Relaxed point defects in Cs2Ga2TeSe3 (P1)

Each is one defect in a periodic cell, named by the atoms that it adds and removes. Nearby atoms may have rearranged, and its site needn't be the most stable one. Unless it was free, the lattice is the bulk crystal's, which may come from another functional.

Cs in place of one Se atom (Cs13Ga12Se17Te6, charge +1), loosely relaxed in r2SCAN:
48
Lattice="-10.9915 6.6943 0.2352 4.6347 -4.334 11.3743 0.8315 13.5659 0.0013" pbc="T T T"
Te -4.131 8.618 0.501
Te -0.616 2.024 0.642
Te -7.746 14.917 0.955
Cs -0.348 9.294 1.059
Ga -3.644 6.226 1.469
Ga 0.548 13.146 1.596
Cs -3.689 15.212 1.714
Cs -7.74 8.15 1.851
Ga -6.877 12.558 1.899
Cs 0.456 5.497 1.973
Se -5.664 5.059 2.161
Se -1.567 12.277 2.384
Se 1.008 -0.731 3.622
Se -2.478 6.156 3.613
Se -5.277 12.853 3.835
Ga -7.465 11.758 4.129
Ga -4.543 5.082 4.3
Ga -0.285 11.974 4.428
Cs -0.669 2.488 4.521
Cs -3.731 9.609 4.49
Cs -7.176 16.289 4.548
Se -7.527 9.585 5.217
Se -4.255 2.934 5.354
Se 0.018 9.793 5.403
Te 1.921 6.306 5.666
Te -5.74 6.371 6.235
Te -1.432 13.174 6.478
Ga 2.412 4.012 6.851
Ga -5.235 4.018 7.294
Cs -1.678 6.192 7.343
Cs 1.62 -0.638 7.421
Ga -0.999 10.766 7.387
Cs -5.12 13.119 7.423
Se 0.421 2.973 7.813
Se -3.039 9.703 8.123
Se -6.445 16.564 8.169
Se 3.705 4.14 8.929
Se -3.902 3.985 9.327
Se 0.191 10.783 9.507
Cs -5.269 7.562 9.743
Cs 2.197 7.667 9.826
Ga 1.715 3.099 9.85
Cs -1.861 0.862 10.058
Ga -5.962 3.063 10.193
Ga -1.834 9.618 10.233
Se 2.173 0.964 10.914
Se -1.401 7.419 11.114
Se -4.835 14.464 11.232

Cs in place of one Se atom (Cs13Ga12Se17Te6, charge +3), loosely relaxed in r2SCAN:
48
Lattice="-10.9915 6.6943 0.2352 4.6347 -4.334 11.3743 0.8315 13.5659 0.0013" pbc="T T T"
Te -3.941 8.773 0.606
Te -0.658 1.898 0.71
Te -7.498 15.412 0.657
Ga -0.031 13.007 1.063
Cs -7.581 8.998 1.24
Ga -7.156 12.947 1.505
Ga -3.725 6.377 1.627
Cs -0.236 8.346 1.61
Cs -3.684 15.342 1.714
Se -1.765 11.868 2.162
Se -9.268 11.976 2.226
Se -5.84 5.352 2.306
Se -5.851 12.515 3.507
Se -2.558 6.253 3.742
Cs -8.868 6.215 3.981
Ga -8.016 11.733 4.275
Ga -0.854 11.818 4.325
Cs -0.624 3.319 4.417
Ga -4.618 5.176 4.398
Cs -4.256 9.372 4.524
Cs -7.071 15.742 4.649
Se -7.937 9.499 5.214
Se 0.207 9.929 5.155
Se -4.35 2.956 5.316
Te 1.851 6.278 6.064
Te -1.122 13.42 6.215
Te -5.816 6.342 6.438
Ga 2.288 3.876 7.044
Ga -0.755 10.931 7.224
Ga -5.31 3.921 7.315
Cs -1.823 6.271 7.412
Cs -5.056 12.982 7.545
Se -2.865 9.955 7.836
Cs 1.825 -0.521 7.964
Se 0.27 2.945 8.002
Se -6.48 16.442 8.231
Se 3.708 3.879 8.996
Se -3.89 3.819 9.291
Se 0.426 10.718 9.295
Cs 2.077 7.329 9.726
Ga 1.659 3.026 9.987
Cs -5.234 7.691 10.021
Ga -1.742 9.857 9.989
Cs -1.859 0.715 10.138
Ga -5.928 2.959 10.187
Se -1.543 7.628 10.884
Se 1.999 0.926 11.166
Se -4.92 14.296 11.236

Cs in place of one Se atom (Cs13Ga12Se17Te6, charge -1), relaxed in r2SCAN:
48
Lattice="-10.9915 6.6943 0.2352 4.6347 -4.334 11.3743 0.8315 13.5659 0.0013" pbc="T T T"
Te -0.623 2.107 0.532
Te -4.112 8.664 0.728
Te -7.801 14.854 0.668
Cs -0.228 9.439 1.239
Ga -7.221 12.025 1.442
Ga 0.551 13.278 1.548
Cs 0.258 5.724 1.626
Ga -3.77 6.21 1.567
Cs -4.012 15.021 1.722
Cs -7.753 8.357 2.104
Se -5.81 5.101 2.29
Se -1.582 12.431 2.334
Se 1.017 -0.603 3.566
Se -2.479 6.072 3.64
Se -5.824 12.463 3.582
Ga -8.176 11.547 4.167
Ga -4.549 5.027 4.338
Ga -0.288 12.133 4.367
Cs -3.842 9.588 4.482
Cs -7.236 15.889 4.46
Cs -0.422 2.743 4.59
Se -4.236 2.846 5.29
Se 0.027 9.92 5.253
Se -7.575 9.466 5.732
Te -5.585 6.344 6.324
Te 1.943 6.469 6.31
Te -1.403 13.336 6.409
Ga 2.38 4.079 7.178
Cs -5.217 12.767 7.213
Cs 1.754 -0.354 7.338
Ga -5.121 3.942 7.27
Cs -1.637 6.252 7.316
Ga -0.937 10.9 7.276
Se 0.286 3.093 8.048
Se -2.958 9.796 7.951
Se -6.355 16.538 8.085
Se -3.803 3.898 9.313
Se 3.699 3.995 9.282
Se 0.279 10.949 9.365
Cs -4.866 7.521 9.804
Cs 2.414 7.819 9.861
Ga 1.607 3.09 10.048
Cs -1.977 0.738 10.15
Ga -5.918 3.079 10.14
Ga -1.689 9.635 10.066
Se -0.999 7.459 10.644
Se 1.863 0.866 10.978
Se -4.833 14.509 11.238

Cs in place of one Se atom (Cs13Ga12Se17Te6, charge +2, atomic moments summing to 0.5 μB), relaxed in r2SCAN:
48
Lattice="-10.9915 6.6943 0.2352 4.6347 -4.334 11.3743 0.8315 13.5659 0.0013" pbc="T T T"
Te -7.502 15.411 0.549
Te -4.046 8.693 0.57
Te -0.694 1.827 0.796
Cs -7.658 8.996 1.304
Ga -0.01 12.907 1.502
Ga -7.163 12.981 1.48
Ga -3.733 6.316 1.619
Cs -0.269 8.49 1.571
Cs -3.694 15.283 1.686
Se -2.109 11.871 2.119
Se -9.282 12.049 2.243
Se -5.83 5.272 2.335
Se -5.872 12.616 3.51
Se -2.545 6.222 3.729
Cs -8.815 6.271 4.042
Ga -0.618 12.019 4.001
Ga -8.019 11.809 4.289
Cs -0.607 3.272 4.408
Ga -4.603 5.162 4.431
Cs -4.073 9.495 4.426
Cs -7.077 15.827 4.626
Se 0.294 10.038 4.992
Se -7.838 9.574 5.226
Se -4.322 2.96 5.386
Te 1.855 6.325 6.097
Te -1.115 13.396 6.124
Te -5.773 6.341 6.481
Ga 2.312 3.914 7.048
Ga -0.748 10.921 7.048
Ga -5.327 3.899 7.391
Cs -1.83 6.158 7.456
Cs -5.004 12.989 7.561
Se -2.839 9.889 7.738
Cs 1.787 -0.536 7.911
Se 0.305 2.911 7.965
Se -6.504 16.42 8.271
Se 3.702 3.893 9.025
Se 0.412 10.693 9.169
Se -3.967 3.737 9.393
Cs 2.193 7.389 9.827
Ga -1.728 9.826 9.892
Ga 1.652 2.997 9.975
Cs -1.867 0.676 10.116
Cs -5.265 7.668 10.066
Ga -6.028 2.867 10.32
Se -1.531 7.626 10.88
Se 2.003 0.891 11.141
Se -5.025 14.254 11.401

Cs in place of one Se atom (Cs13Ga12Se17Te6, charge -2, atomic moments summing to 0.6 μB), relaxed in r2SCAN:
48
Lattice="-10.9915 6.6943 0.2352 4.6347 -4.334 11.3743 0.8315 13.5659 0.0013" pbc="T T T"
Te -7.772 14.862 0.64
Te -4.152 8.673 0.702
Te -0.763 2.229 0.894
Cs -0.22 9.458 1.259
Ga -7.158 12.035 1.475
Ga -3.774 6.234 1.56
Ga 0.516 13.334 1.589
Cs 0.255 5.734 1.66
Cs -3.909 15.062 1.709
Cs -7.847 8.289 2.012
Se -5.804 5.109 2.287
Se -1.617 12.373 2.349
Se 0.995 -0.63 3.629
Se -2.487 6.155 3.632
Se -5.792 12.557 3.604
Ga -8.14 11.605 4.165
Ga -4.53 5.046 4.339
Ga -0.314 12.097 4.359
Cs -7.264 16.016 4.37
Cs -3.87 9.643 4.481
Cs -0.401 2.783 4.664
Se -4.158 2.856 5.215
Se -0.014 9.875 5.257
Se -7.536 9.504 5.691
Te -5.619 6.315 6.322
Te 1.949 6.472 6.338
Te -1.431 13.322 6.388
Ga -5.132 3.857 7.223
Ga 2.403 4.066 7.172
Cs 1.748 -0.481 7.335
Cs -1.662 6.197 7.318
Ga -0.97 10.886 7.267
Cs -5.236 12.841 7.277
Se -6.368 16.385 7.835
Se 0.337 3.007 8.043
Se -2.967 9.75 7.96
Se -3.736 3.836 9.186
Se 3.721 3.963 9.292
Se 0.272 10.955 9.342
Cs -4.827 7.356 9.802
Cs 2.505 7.925 9.886
Cs -2.028 0.728 10.148
Ga 1.622 3.069 10.05
Ga -6.014 3.193 10.122
Ga -1.672 9.609 10.062
Se -0.937 7.457 10.642
Se 1.868 0.851 11.001
Se -4.828 14.564 11.321

Cs in place of one Te atom (Cs13Ga12Se18Te5, charge +1), relaxed in r2SCAN:
48
Lattice="-10.9915 6.6943 0.2352 4.6347 -4.334 11.3743 0.8315 13.5659 0.0013" pbc="T T T"
Te -7.51 15.212 0.604
Te -3.986 8.559 0.791
Cs -0.736 3.006 0.951
Ga 0.497 12.964 0.956
Ga -7.043 12.804 1.504
Ga -3.713 6.069 1.595
Cs -0.136 8.653 1.579
Cs -3.838 15.052 1.814
Cs -7.541 8.332 1.956
Se -1.59 12.118 1.959
Se -9.131 11.777 2.238
Se -5.742 5.011 2.396
Se 0.813 -0.245 3.109
Se -2.336 5.779 3.568
Se -5.842 12.653 3.613
Ga -0.302 12.196 4.019
Cs -3.668 9.708 4.414
Ga -7.974 11.789 4.382
Ga -4.474 5.011 4.476
Cs -7.175 16.385 4.551
Cs -0.541 2.839 4.799
Se 0.187 10.038 5.029
Se -7.734 9.654 5.485
Se -4.285 2.921 5.666
Te 1.843 6.459 6.057
Te -1.455 13.259 6.153
Te -5.605 6.417 6.399
Ga -0.841 10.88 7.071
Cs 1.644 -0.374 7.218
Ga 2.299 4.107 7.158
Cs -5.177 13.069 7.36
Cs -1.831 6.128 7.495
Ga -5.345 4.056 7.57
Se -2.858 9.765 7.842
Se 0.256 3.13 8.086
Se -6.584 16.588 8.285
Se 3.644 4.051 9.177
Se 0.412 10.782 9.16
Se -4.223 4.026 9.748
Cs 2.243 7.479 9.831
Cs -5.094 7.937 9.914
Ga -1.634 9.748 9.935
Cs -2.035 0.681 10.076
Ga 1.624 3.068 10.051
Ga -6.131 2.601 10.336
Se 1.767 0.796 10.873
Se -1.341 7.54 10.91
Se -4.799 13.811 10.867

Cs in place of one Te atom (Cs13Ga12Se18Te5, charge +3), loosely relaxed in r2SCAN:
48
Lattice="-10.9915 6.6943 0.2352 4.6347 -4.334 11.3743 0.8315 13.5659 0.0013" pbc="T T T"
Cs -0.597 2.616 0.487
Te -7.631 15.226 0.625
Te -3.957 8.646 0.736
Ga 0.782 12.364 1.44
Ga -7.213 12.758 1.458
Ga -3.699 6.18 1.627
Cs -0.228 8.157 1.848
Cs -3.941 15.116 1.848
Se -1.457 12.169 2.009
Cs -7.417 8.441 2.072
Se -9.256 11.634 2.207
Se -5.76 5.104 2.342
Se 1.02 -0.397 3.321
Se -5.925 12.563 3.492
Se -2.448 5.975 3.695
Ga -0.304 12.229 4.222
Ga -8.043 11.73 4.335
Cs -3.705 9.585 4.426
Ga -4.582 5.112 4.452
Cs -7.241 16.286 4.523
Cs -0.561 3.019 4.7
Se 0.116 10.056 5.124
Se -4.361 2.963 5.538
Se -7.742 9.639 5.501
Te 1.807 6.448 5.991
Te -1.424 13.388 6.243
Te -5.742 6.451 6.435
Ga -0.901 10.95 7.15
Cs -5.225 12.787 7.109
Ga 2.292 4.124 7.154
Cs 1.594 -0.313 7.298
Ga -5.342 4.101 7.415
Cs -1.819 6.252 7.409
Se -2.942 9.875 7.857
Se 0.275 3.134 8.095
Se -6.505 16.422 8.272
Se 3.659 4.172 9.158
Se 0.355 10.78 9.23
Se -4.013 3.943 9.561
Ga -5.661 2.337 9.774
Cs 2.029 7.392 9.848
Cs -5.187 8.062 9.892
Ga 1.685 3.114 10.044
Ga -1.733 9.781 9.955
Cs -1.728 0.685 10.116
Se -1.532 7.537 10.852
Se 1.995 0.893 11.009
Se -4.661 13.944 11.038

Cs in place of one Te atom (Cs13Ga12Se18Te5, charge -1), loosely relaxed in r2SCAN:
48
Lattice="-10.9915 6.6943 0.2352 4.6347 -4.334 11.3743 0.8315 13.5659 0.0013" pbc="T T T"
Te -4.272 8.66 0.673
Te -7.471 15.263 0.727
Cs -1.044 3.546 1.227
Ga -3.885 6.192 1.416
Cs -0.185 8.712 1.529
Ga 0.257 13.535 1.546
Cs -8.056 7.908 1.641
Ga -6.992 12.81 1.576
Cs -3.685 14.877 1.862
Se -5.793 4.945 2.195
Se -9.044 11.728 2.293
Se -1.695 11.823 2.281
Se -2.424 6.041 3.363
Se 1.004 -0.878 3.672
Se -5.771 12.676 3.665
Ga -4.472 5.018 4.235
Ga -0.303 11.831 4.21
Cs -3.822 9.638 4.444
Ga -7.876 11.781 4.434
Cs -7.198 16.353 4.485
Cs -0.357 2.327 4.698
Se -4.133 2.866 5.219
Se -0.079 9.629 5.261
Se -7.684 9.63 5.492
Te 2.1 6.527 6.136
Te -5.542 6.369 6.18
Te -1.504 13.083 6.301
Ga 2.38 4.127 7.149
Cs -1.675 6.369 7.111
Ga -0.958 10.728 7.213
Cs 1.761 -0.653 7.272
Ga -5.096 3.923 7.253
Cs -5.07 13.178 7.765
Se 0.231 3.318 7.924
Se -6.352 16.546 7.913
Se -3.036 9.78 8.056
Se -3.635 3.958 9.107
Se 3.639 4.004 9.237
Se 0.372 10.717 9.261
Cs -4.957 7.366 9.851
Cs -2.177 0.698 9.991
Ga 1.47 3.207 9.959
Cs 2.498 7.646 9.978
Ga -1.687 9.742 10.061
Ga -6.107 3.561 10.291
Se 1.537 0.909 10.68
Se -1.308 7.548 10.98
Se -4.929 14.722 11.214

Cs in place of one Te atom (Cs13Ga12Se18Te5, charge +2, atomic moments summing to 0.5 μB), relaxed in r2SCAN:
48
Lattice="-10.9915 6.6943 0.2352 4.6347 -4.334 11.3743 0.8315 13.5659 0.0013" pbc="T T T"
Te -7.549 15.274 0.569
Cs -0.606 2.878 0.797
Te -3.98 8.574 0.772
Ga 0.561 12.719 1.048
Ga -7.111 12.851 1.486
Ga -3.709 6.097 1.629
Cs -0.189 8.367 1.744
Cs -3.847 15.078 1.754
Se -1.572 12.074 1.928
Cs -7.452 8.428 2.052
Se -9.185 11.813 2.243
Se -5.748 5.043 2.414
Se 0.818 -0.191 3.073
Se -2.38 5.875 3.644
Se -5.884 12.695 3.574
Ga -0.313 12.235 4.033
Cs -3.695 9.686 4.396
Ga -8.007 11.831 4.38
Ga -4.509 5.05 4.506
Cs -7.16 16.32 4.535
Cs -0.553 2.936 4.773
Se 0.207 10.09 5.015
Se -7.725 9.702 5.486
Se -4.286 2.957 5.696
Te 1.82 6.486 6.065
Te -1.44 13.308 6.146
Te -5.669 6.424 6.447
Ga -0.84 10.913 7.055
Ga 2.295 4.131 7.167
Cs 1.62 -0.345 7.256
Cs -5.181 12.928 7.272
Cs -1.838 6.152 7.482
Ga -5.37 4.068 7.569
Se -2.864 9.804 7.806
Se 0.272 3.124 8.095
Se -6.58 16.478 8.292
Se 0.408 10.778 9.146
Se 3.656 4.075 9.177
Se -4.224 4.003 9.776
Cs 2.121 7.397 9.835
Cs -5.105 8.007 9.899
Ga -1.661 9.784 9.91
Cs -1.895 0.698 10.097
Ga 1.653 3.063 10.057
Ga -6.009 2.459 10.167
Se 1.854 0.813 10.945
Se -1.421 7.576 10.899
Se -4.753 13.778 10.921

Ga in place of one Se atom (Cs12Ga13Se17Te6, charge +1), relaxed in r2SCAN:
48
Lattice="-10.9915 6.6943 0.2352 4.6347 -4.334 11.3743 0.8315 13.5659 0.0013" pbc="T T T"
Te -0.858 1.981 0.596
Te -4.159 8.713 0.738
Te -7.585 15.183 0.661
Cs -7.874 8.166 1.433
Ga -6.998 12.736 1.498
Ga 0.558 13.144 1.476
Ga -3.773 6.262 1.596
Cs -0.237 8.309 1.73
Cs -3.692 15.198 1.673
Se -1.405 11.939 2.189
Se -5.845 5.186 2.288
Se -8.934 11.498 2.257
Se 1.037 -0.474 3.547
Se -5.591 12.628 3.47
Se -2.498 6.189 3.676
Ga -7.494 11.32 4.196
Cs -3.499 9.783 4.339
Ga -0.189 12.028 4.279
Cs -0.572 3.023 4.389
Ga -4.655 5.372 4.351
Cs -7.262 16.355 4.414
Se 0.16 9.859 5.306
Se -4.416 3.241 5.427
Ga -7.385 9.162 5.674
Te 2.223 5.81 5.956
Te -5.841 6.843 6.237
Te -1.454 13.279 6.221
Ga -0.983 10.868 7.196
Ga 2.382 3.569 7.32
Ga -5.469 4.205 7.327
Cs -1.637 6.288 7.341
Cs 1.504 -0.485 7.452
Cs -5.112 13.074 7.63
Se -3.041 9.8 7.915
Se 0.177 2.986 8.133
Se -6.626 16.702 8.106
Se -4.118 4.299 9.277
Se 0.3 10.736 9.253
Se 3.627 3.976 9.368
Cs 2.292 7.466 10.011
Ga -1.77 9.713 9.976
Cs -1.93 0.588 10.09
Ga 1.526 3.037 10.141
Ga -6.113 3.184 10.144
Cs -5.332 7.644 10.216
Se -1.398 7.505 10.84
Se 1.878 0.847 11.082
Se -4.748 14.594 11.081

Ga in place of one Se atom (Cs12Ga13Se17Te6, charge +3), loosely relaxed in r2SCAN:
48
Lattice="-10.9915 6.6943 0.2352 4.6347 -4.334 11.3743 0.8315 13.5659 0.0013" pbc="T T T"
Te -0.691 1.885 0.545
Te -4.004 8.813 0.564
Te -7.516 15.39 0.676
Ga 0.14 13 1.025
Cs -7.719 8.865 1.26
Ga -7.125 12.939 1.55
Ga -3.807 6.471 1.65
Cs -0.235 8.332 1.558
Cs -3.676 15.392 1.645
Se -1.565 11.869 2.168
Se -9.221 11.949 2.308
Se -6.034 5.732 2.546
Se -5.797 12.632 3.557
Se -2.503 6.231 3.678
Ga -7.913 11.745 4.309
Cs -0.534 3.189 4.358
Ga -4.555 5.273 4.432
Ga -0.738 11.781 4.364
Ga -7.79 6.65 4.535
Cs -4.05 9.495 4.45
Cs -7.283 15.952 4.539
Se -4.412 3.012 5.196
Se 0.03 9.775 5.234
Se -7.737 9.481 5.25
Te 1.928 6.216 6.108
Te -1.237 13.342 6.244
Te -5.661 6.475 6.526
Ga 2.323 3.804 7.088
Ga -5.324 3.918 7.23
Ga -0.909 10.852 7.254
Cs -5.159 12.92 7.431
Cs -1.723 6.273 7.457
Cs 1.701 -0.547 7.786
Se 0.254 2.905 7.949
Se -3.003 9.879 7.916
Se -6.529 16.494 8.066
Se 3.676 3.734 9.076
Se -3.912 3.775 9.189
Se 0.346 10.674 9.288
Cs 2.117 7.373 9.759
Ga -5.988 2.936 10.036
Ga 1.556 2.969 9.989
Ga -1.8 9.794 10.02
Cs -1.992 0.651 10.193
Cs -5.262 7.563 10.174
Se -1.546 7.584 10.94
Se -4.98 14.26 11.017
Se 1.706 0.854 11.193

Ga in place of one Se atom (Cs12Ga13Se17Te6, charge -1), relaxed in r2SCAN:
48
Lattice="-10.9915 6.6943 0.2352 4.6347 -4.334 11.3743 0.8315 13.5659 0.0013" pbc="T T T"
Te -0.807 1.877 0.562
Te -4.281 8.556 0.577
Te -7.866 14.63 0.927
Ga -3.776 6.129 1.447
Ga 0.514 13.025 1.51
Cs -0.48 8.513 1.571
Ga -6.74 12.055 1.655
Cs -3.756 14.994 1.689
Cs -7.919 8.245 1.897
Ga -9.263 12.139 2.011
Se -5.792 4.995 2.213
Se -1.531 11.946 2.249
Se -2.469 6.07 3.499
Se 0.94 -0.65 3.584
Se -5.479 12.724 3.746
Ga -7.941 12.169 4.215
Cs -0.46 2.976 4.3
Ga -4.551 5.109 4.289
Ga -0.338 11.986 4.36
Cs -7.181 16.152 4.434
Cs -3.891 9.569 4.516
Se -7.738 9.88 5.313
Se -4.204 2.982 5.36
Se -0.004 9.873 5.46
Te -5.711 6.437 6.244
Te 1.997 6.665 6.337
Te -1.509 13.304 6.315
Ga 2.336 4.204 7.04
Cs 1.561 -0.543 7.299
Ga -5.196 4.073 7.284
Cs -1.683 6.324 7.389
Ga -1.097 10.924 7.375
Cs -5.177 12.938 7.408
Se 0.29 3.103 7.833
Se -3.075 9.733 8.106
Se -6.384 16.57 8.097
Se 3.623 4.058 9.145
Se -3.928 4.107 9.361
Se 0.075 11.047 9.496
Ga 1.55 3.077 9.889
Cs -5.451 7.588 9.937
Cs -1.932 0.997 10.01
Cs 2.569 7.714 9.966
Ga -5.949 3.038 10.165
Ga -1.786 9.607 10.194
Se 1.863 0.865 10.821
Se -0.86 7.51 10.826
Se -4.718 14.436 11.178

Ga in place of one Se atom (Cs12Ga13Se17Te6, charge -3), relaxed in r2SCAN:
48
Lattice="-10.9915 6.6943 0.2352 4.6347 -4.334 11.3743 0.8315 13.5659 0.0013" pbc="T T T"
Te -0.721 1.732 0.553
Te -4.149 8.707 0.604
Te -7.397 15.438 0.716
Ga 0.561 12.872 1.402
Ga -3.768 6.304 1.594
Cs -0.162 8.356 1.63
Ga -6.993 12.982 1.639
Cs -7.85 8.364 1.708
Cs -3.552 15.374 1.831
Se -5.833 5.23 2.242
Se -1.526 11.901 2.171
Se -9.016 11.904 2.269
Se 1.056 -0.93 3.423
Se -5.618 13.002 3.606
Se -2.557 6.402 3.68
Ga -0.235 11.863 4.225
Cs -0.58 3.29 4.252
Cs -3.665 9.966 4.289
Ga -4.801 5.613 4.435
Ga -7.564 11.434 4.4
Cs -7.219 16.129 4.684
Ga -8.054 9.032 5.175
Se 0.026 9.713 5.296
Se -4.402 3.532 5.51
Te -5.879 7.512 5.891
Te 1.915 6.101 6.089
Te -1.409 13.213 6.177
Ga 2.621 3.627 7.08
Ga -0.961 10.815 7.21
Cs 1.751 -0.508 7.264
Cs -1.885 5.935 7.5
Cs -5.254 12.888 7.465
Ga -5.557 4.596 7.632
Se -3 9.779 8.005
Se 0.326 2.862 8.059
Se -6.588 16.249 8.192
Se 0.365 10.792 9.239
Se 3.764 3.924 9.381
Se -3.812 3.667 9.599
Cs 2.271 7.394 9.881
Ga 1.646 3.008 10.028
Cs -1.878 0.683 10.067
Ga -5.953 2.767 10.066
Cs -5.287 7.369 10.099
Ga -1.709 9.825 10.059
Se -1.371 7.647 10.994
Se 1.97 0.847 11.128
Se -4.898 14.127 11.076

Ga in place of one Se atom (Cs12Ga13Se17Te6, charge +2, atomic moments summing to 0.5 μB), relaxed in r2SCAN:
48
Lattice="-10.9915 6.6943 0.2352 4.6347 -4.334 11.3743 0.8315 13.5659 0.0013" pbc="T T T"
Te -4.091 8.764 0.531
Te -7.513 15.38 0.58
Te -0.728 1.818 0.698
Cs -7.779 8.862 1.328
Cs -0.257 8.465 1.543
Ga 0.196 12.912 1.513
Ga -7.137 12.956 1.498
Ga -3.841 6.427 1.633
Cs -3.685 15.176 1.655
Se -1.925 11.866 2.088
Se -9.236 12.011 2.309
Se -6.052 5.674 2.559
Se -5.814 12.675 3.518
Se -2.537 6.201 3.667
Ga -0.469 11.993 4.02
Ga -7.916 11.796 4.305
Cs -0.522 3.145 4.354
Cs -3.879 9.611 4.363
Ga -4.58 5.248 4.463
Ga -7.775 6.683 4.525
Cs -7.268 15.99 4.541
Se 0.125 9.908 5.035
Se -4.425 3.007 5.285
Se -7.655 9.542 5.252
Te 1.959 6.252 6.136
Te -1.216 13.338 6.104
Te -5.67 6.455 6.559
Ga 2.36 3.834 7.084
Ga -0.874 10.876 7.056
Ga -5.361 3.893 7.336
Cs -1.73 6.216 7.473
Cs -5.097 12.927 7.513
Cs 1.656 -0.563 7.714
Se -2.955 9.849 7.788
Se 0.288 2.906 7.911
Se -6.539 16.443 8.186
Se 3.677 3.748 9.101
Se 0.345 10.651 9.146
Se -3.984 3.764 9.312
Cs 2.228 7.411 9.85
Ga -1.784 9.788 9.905
Ga 1.547 2.953 9.977
Cs -2.011 0.616 10.128
Ga -6.052 2.875 10.237
Cs -5.324 7.522 10.21
Se -1.558 7.589 10.891
Se 1.682 0.83 11.158
Se -4.979 14.266 11.284

Ga in place of one Te atom (Cs12Ga13Se18Te5, charge +1), relaxed in r2SCAN:
48
Lattice="-10.9915 6.6943 0.2352 4.6347 -4.334 11.3743 0.8315 13.5659 0.0013" pbc="T T T"
Te -7.568 15.275 0.59
Te -3.997 8.653 0.666
Ga 0.811 12.552 0.937
Ga -0.931 1.419 1.367
Ga -7.109 12.874 1.498
Ga -3.716 6.221 1.656
Cs -0.22 8.265 1.68
Cs -3.831 15.363 1.725
Cs -7.609 8.557 1.763
Se -1.456 12.37 1.826
Se -9.162 11.794 2.276
Se -5.812 5.243 2.414
Se 0.894 -0.238 3.038
Se -5.826 12.764 3.562
Se -2.509 6.159 3.763
Ga -0.302 12.287 4.007
Cs -3.873 9.628 4.392
Ga -7.924 11.827 4.359
Ga -4.606 5.19 4.526
Cs -0.496 3.204 4.575
Cs -7.206 16.312 4.593
Se 0.075 10.1 4.938
Se -7.628 9.678 5.415
Se -4.346 3.029 5.585
Te 1.857 6.421 6.076
Te -1.399 13.39 6.095
Te -5.741 6.445 6.53
Ga -0.947 10.94 7.014
Ga 2.388 4.04 7.134
Cs -5.169 13.021 7.267
Cs 1.618 -0.449 7.406
Cs -1.868 6.115 7.518
Ga -5.373 4.043 7.566
Se -2.966 9.832 7.79
Se 0.364 3.012 8.024
Se -6.577 16.561 8.39
Se 0.314 10.762 9.097
Se 3.725 3.984 9.152
Se -4.103 3.95 9.656
Cs 2.153 7.394 9.812
Ga -1.757 9.784 9.894
Ga 1.701 2.992 10.04
Cs -1.865 0.767 10.075
Cs -5.262 7.662 10.123
Ga -6.07 2.731 10.409
Se -4.681 13.803 10.713
Se -1.46 7.585 10.88
Se 1.986 0.831 11.114

Ga in place of one Te atom (Cs12Ga13Se18Te5, charge +3), relaxed in r2SCAN:
48
Lattice="-10.9915 6.6943 0.2352 4.6347 -4.334 11.3743 0.8315 13.5659 0.0013" pbc="T T T"
Te -3.98 8.391 0.685
Te -7.449 15.347 0.735
Ga 0.588 12.438 1.413
Ga -3.676 5.944 1.581
Ga -7.07 12.861 1.59
Cs -0.181 8.153 1.83
Cs -7.528 8.451 1.978
Se -1.547 11.908 2.121
Se -9.126 11.757 2.281
Cs -3.724 15.039 2.263
Se -5.755 4.991 2.363
Se 0.977 -0.512 3.262
Se -2.393 5.84 3.625
Se -5.803 12.624 3.645
Ga -0.281 12.083 4.244
Cs -0.427 2.944 4.401
Cs -3.622 9.537 4.416
Ga -7.953 11.809 4.396
Ga -4.55 5.112 4.457
Cs -7.21 16.253 4.589
Se 0.178 9.952 5.219
Se -7.693 9.666 5.465
Se -4.442 3.037 5.725
Te 1.95 6.478 6.127
Te -1.368 13.369 6.212
Te -5.549 6.693 6.346
Cs 1.693 -0.066 6.947
Ga 2.335 4.086 7.152
Ga -0.805 10.97 7.18
Cs -5.117 12.673 7.274
Cs -1.693 6.282 7.432
Ga -5.332 4.406 7.463
Se 0.274 3.108 8.01
Se -2.765 9.857 8.011
Se -7.532 3.558 8.425
Se 3.701 3.934 9.158
Se 0.513 10.864 9.272
Se -4.007 4.134 9.577
Ga -5.868 2.836 9.901
Cs 2.146 7.282 9.937
Ga 1.669 2.935 9.956
Cs -1.841 0.726 10.12
Cs -5.125 7.775 10.1
Ga -1.585 9.83 10.122
Ga 2.047 -2.118 10.584
Se 2.004 0.645 10.891
Se -4.977 14.281 10.878
Se -1.323 7.612 11.018

Ga in place of one Te atom (Cs12Ga13Se18Te5, charge -1), loosely relaxed in r2SCAN:
48
Lattice="-10.9915 6.6943 0.2352 4.6347 -4.334 11.3743 0.8315 13.5659 0.0013" pbc="T T T"
Te -4.144 8.492 0.574
Ga -0.708 2.332 0.716
Te -7.548 15.336 0.669
Ga 0.124 13.333 1.356
Ga -3.642 6.074 1.499
Cs -0.239 8.418 1.64
Ga -7.065 12.914 1.611
Cs -7.931 8.124 1.708
Cs -3.6 15.031 1.766
Se -5.691 4.993 2.223
Se -1.719 11.757 2.219
Se -9.101 11.78 2.301
Se 0.796 -0.51 3.484
Se -2.4 6.081 3.585
Se -5.826 12.878 3.706
Ga -0.37 11.962 4.188
Ga -4.49 5.092 4.338
Cs -0.476 2.904 4.416
Cs -3.823 9.683 4.408
Ga -7.898 11.844 4.403
Cs -7.229 16.549 4.451
Se 0.064 9.808 5.26
Se -4.241 2.928 5.351
Se -7.589 9.666 5.379
Te 1.941 6.412 6.175
Te -5.648 6.416 6.274
Te -1.548 13.189 6.255
Ga 2.425 3.997 7.111
Cs 1.589 -0.544 7.161
Ga -0.982 10.815 7.198
Ga -5.228 3.996 7.327
Cs -1.736 6.214 7.415
Cs -5.148 13.152 7.653
Se 0.384 2.938 7.901
Se -3.009 9.726 7.994
Se -6.475 16.627 8.078
Se 3.735 3.925 9.16
Se -3.838 3.967 9.27
Se 0.332 10.757 9.261
Ga 1.664 2.921 9.946
Cs -1.973 0.741 10.047
Cs 2.404 7.523 9.955
Ga -1.728 9.762 10.048
Cs -5.187 7.468 10.059
Ga -6.099 3.312 10.327
Se 2.038 0.733 10.922
Se -1.334 7.598 11.048
Se -4.862 14.56 11.164
